Relaxed structures: Pnma LaLuO3(100) on C2/m Al2O3(100)

1 cell of LaLuO3(100) on 3 of Al2O3(100), with [001] along [001]; the film is strained by +5.0% and −2.9% in the plane and −0.2% along its normal. The learned potential PET-MAD placed the film on the substrate, for up to three pairs of terminations. DFT then relaxed up to 6 Å on each side of the interface, with the rest of the substrate held and the rest of the film rigid, and the same atoms of each slab alone.

The interface (48 Al, 14 La, 14 Lu and 114 O atoms), relaxed in r2SCAN+rVV10:
190
Lattice="0 5.6097 0 -8.7086 0 0 0 0 56" pbc="T T F"
O -7.257 1.139 6.853
O -4.354 1.139 6.853
O -1.451 1.139 6.853
O -7.258 4.311 6.878
O -4.355 4.311 6.878
O -1.452 4.311 6.878
Al -5.805 5.534 7.112
Al -2.902 5.534 7.112
Al 0 5.534 7.112
Al -7.256 2.719 7.692
Al -4.354 2.719 7.692
Al -1.451 2.719 7.692
O -5.805 2.703 8.707
O -2.902 2.703 8.707
O 0.001 2.703 8.707
O -5.805 5.559 8.931
O -2.902 5.559 8.931
O 0.001 5.559 8.931
Al -7.256 5.522 9.897
Al -4.354 5.522 9.897
Al -1.451 5.522 9.897
Al -5.805 2.798 10.589
Al -2.902 2.798 10.589
Al 0.001 2.798 10.589
O -7.256 3.965 10.681
O -4.354 3.965 10.681
O -1.451 3.965 10.681
O -7.256 1.454 10.787
O -4.353 1.454 10.787
O -1.451 1.454 10.787
O -5.806 2.636 12.535
O -2.903 2.636 12.535
O 0 2.636 12.535
O -5.806 0.106 12.663
O -2.903 0.106 12.663
O 0 0.106 12.663
Al -7.257 1.284 12.705
Al -4.354 1.284 12.705
Al -1.451 1.284 12.705
Al -5.806 4.162 13.473
Al -2.903 4.162 13.473
Al 0 4.162 13.473
O -7.257 4.113 14.454
O -4.354 4.113 14.454
O -1.451 4.113 14.454
O -7.257 1.406 14.563
O -4.354 1.406 14.563
O -1.451 1.406 14.563
Al -5.806 1.357 15.545
Al -2.903 1.357 15.545
Al 0 1.357 15.545
Al -7.257 4.235 16.313
Al -4.354 4.235 16.313
Al -1.451 4.235 16.313
O -5.806 5.413 16.355
O -2.903 5.413 16.355
O 0 5.413 16.355
O -5.806 2.883 16.483
O -2.903 2.883 16.483
O 0 2.883 16.483
O -7.257 4.061 18.236
O -4.354 4.061 18.236
O -1.451 4.061 18.236
O -7.257 1.531 18.364
O -4.354 1.531 18.364
O -1.451 1.531 18.364
Al -5.806 2.709 18.406
Al -2.903 2.709 18.406
Al 0 2.709 18.406
Al -7.257 5.587 19.174
Al -4.354 5.587 19.174
Al -1.451 5.587 19.174
O -5.806 5.538 20.156
O -2.903 5.538 20.156
O 0 5.538 20.156
O -5.806 2.831 20.265
O -2.903 2.831 20.265
O 0 2.831 20.265
Al -7.257 2.782 21.247
Al -4.354 2.782 21.247
Al -1.451 2.782 21.247
Al -5.806 0.05 22.015
Al -2.903 0.05 22.015
Al 0 0.05 22.015
O -7.257 1.228 22.057
O -4.354 1.228 22.057
O -1.451 1.228 22.057
O -7.257 4.308 22.185
O -4.354 4.308 22.185
O -1.451 4.308 22.185
O -5.826 5.48 23.93
O -2.882 5.48 23.93
O -5.818 2.963 24.049
O -2.89 2.963 24.049
O 0 5.501 23.978
O 0.001 2.943 24.097
Al -7.269 4.135 24.127
Al -4.354 4.129 24.092
Al -1.439 4.135 24.127
Al -5.851 1.405 24.832
Al -2.857 1.405 24.832
Al 0.001 1.411 24.977
O -4.354 1.329 25.729
O -7.227 1.396 25.925
O -1.481 1.397 25.925
O -4.354 4.245 25.933
O -7.259 4.235 26.003
O -1.449 4.234 26.003
Al -5.785 4.174 26.941
Al -2.923 4.175 26.941
Al 0 4.278 27.016
Al -4.354 1.274 27.483
O -5.662 2.624 27.802
O -3.045 2.626 27.804
O -5.752 0.059 27.918
O -2.954 0.061 27.917
O -0.001 0.208 27.882
Al -7.244 1.459 27.872
Al -1.463 1.46 27.872
O 0.001 2.748 27.914
O -6.955 1.599 29.692
O -1.749 1.602 29.692
La -4.341 2.475 30.377
Lu -6.617 5.344 30.569
Lu -2.071 5.345 30.568
O -8.699 4.752 30.678
O -4.345 0.241 30.769
La -8.702 2.46 30.875
O -5.926 3.59 31.688
O -2.761 3.592 31.688
O -6.934 0.694 32.397
O -1.752 0.696 32.394
La -4.343 5.177 33.184
O -8.699 3.048 33.294
Lu -6.513 2.487 33.512
Lu -2.174 2.486 33.512
O -4.344 1.883 33.712
La -8.698 5.39 33.763
O -5.934 4.18 34.695
O -2.75 4.178 34.695
O -7.117 1.393 35.269
O -1.587 1.385 35.267
La -4.335 2.604 36.157
O -8.694 4.652 36.189
Lu -6.515 5.289 36.459
Lu -2.163 5.289 36.458
O -4.343 0.31 36.727
La -8.697 2.36 36.758
O -5.917 3.571 37.643
O -2.734 3.578 37.642
O -7.093 0.773 38.243
O -1.565 0.765 38.243
La -4.343 5.162 39.131
O -8.696 3.114 39.156
Lu -6.516 2.482 39.428
Lu -2.162 2.483 39.428
O -4.338 1.844 39.697
La -8.69 5.411 39.728
O -5.941 4.19 40.618
O -2.764 4.196 40.618
O -7.117 1.393 41.212
O -1.587 1.385 41.21
La -4.335 2.604 42.1
O -8.694 4.652 42.132
Lu -6.515 5.289 42.402
Lu -2.163 5.289 42.401
O -4.343 0.31 42.671
La -8.697 2.36 42.701
O -5.917 3.571 43.587
O -2.734 3.578 43.585
O -7.093 0.773 44.187
O -1.565 0.765 44.186
La -4.337 5.168 45.05
O -8.688 3.097 45.159
Lu -6.503 2.46 45.401
Lu -2.163 2.458 45.399
O -4.334 1.857 45.709
La -8.682 5.446 45.717
O -5.993 4.268 46.478
O -2.689 4.257 46.486
O -7.152 1.301 47.137
O -1.511 1.297 47.133
La -4.33 2.505 48.208
O -8.686 4.786 48.186
Lu -6.413 5.163 48.291
Lu -2.252 5.16 48.29
La -8.685 2.542 48.547
O -4.331 0.212 48.559
O -6.369 3.219 49.162
O -2.29 3.215 49.164

The strained slab of Pnma LaLuO3(100) alone (14 La, 14 Lu and 42 O atoms), relaxed in r2SCAN+rVV10:
70
Lattice="0 5.6097 0 -8.7086 0 0 0 0 33.6" pbc="T T F"
O -6.66 1.72 7.107
O -2.017 1.72 7.105
O -8.693 4.769 7.707
La -4.34 2.406 7.751
O -4.339 0.142 8.041
Lu -6.614 5.403 7.973
Lu -2.064 5.403 7.97
La -8.694 2.451 8.056
O -5.909 3.674 9.12
O -2.768 3.673 9.118
O -7.019 0.707 9.761
O -1.658 0.708 9.757
O -8.694 3.093 10.534
La -4.338 5.127 10.547
Lu -6.529 2.501 10.843
Lu -2.148 2.5 10.841
O -4.34 1.871 11.014
La -8.694 5.396 11.179
O -5.934 4.16 12.079
O -2.739 4.158 12.078
O -7.113 1.393 12.634
O -1.583 1.385 12.633
La -4.331 2.604 13.522
O -8.689 4.652 13.554
Lu -6.511 5.289 13.824
Lu -2.159 5.289 13.823
O -4.339 0.31 14.093
La -8.693 2.36 14.123
O -5.913 3.571 15.009
O -2.73 3.578 15.007
O -7.089 0.773 15.609
O -1.561 0.765 15.609
O -8.692 3.114 16.522
La -4.339 5.162 16.497
Lu -6.512 2.482 16.794
Lu -2.158 2.483 16.793
O -4.334 1.844 17.063
La -8.686 5.411 17.094
O -5.937 4.19 17.984
O -2.76 4.196 17.983
O -7.113 1.393 18.578
O -1.583 1.385 18.576
La -4.331 2.604 19.465
O -8.689 4.652 19.497
Lu -6.511 5.289 19.767
Lu -2.159 5.289 19.766
O -4.339 0.31 20.036
La -8.693 2.36 20.066
O -5.913 3.571 20.952
O -2.73 3.578 20.951
O -7.089 0.773 21.552
O -1.561 0.765 21.552
La -4.333 5.168 22.415
O -8.684 3.097 22.524
Lu -6.499 2.46 22.766
Lu -2.159 2.458 22.764
O -4.33 1.857 23.075
La -8.678 5.446 23.082
O -5.989 4.268 23.844
O -2.685 4.257 23.852
O -7.148 1.301 24.502
O -1.507 1.297 24.498
La -4.326 2.505 25.574
O -8.682 4.786 25.551
Lu -6.409 5.163 25.657
Lu -2.248 5.16 25.656
O -4.327 0.212 25.925
La -8.681 2.542 25.913
O -6.364 3.219 26.528
O -2.286 3.215 26.53
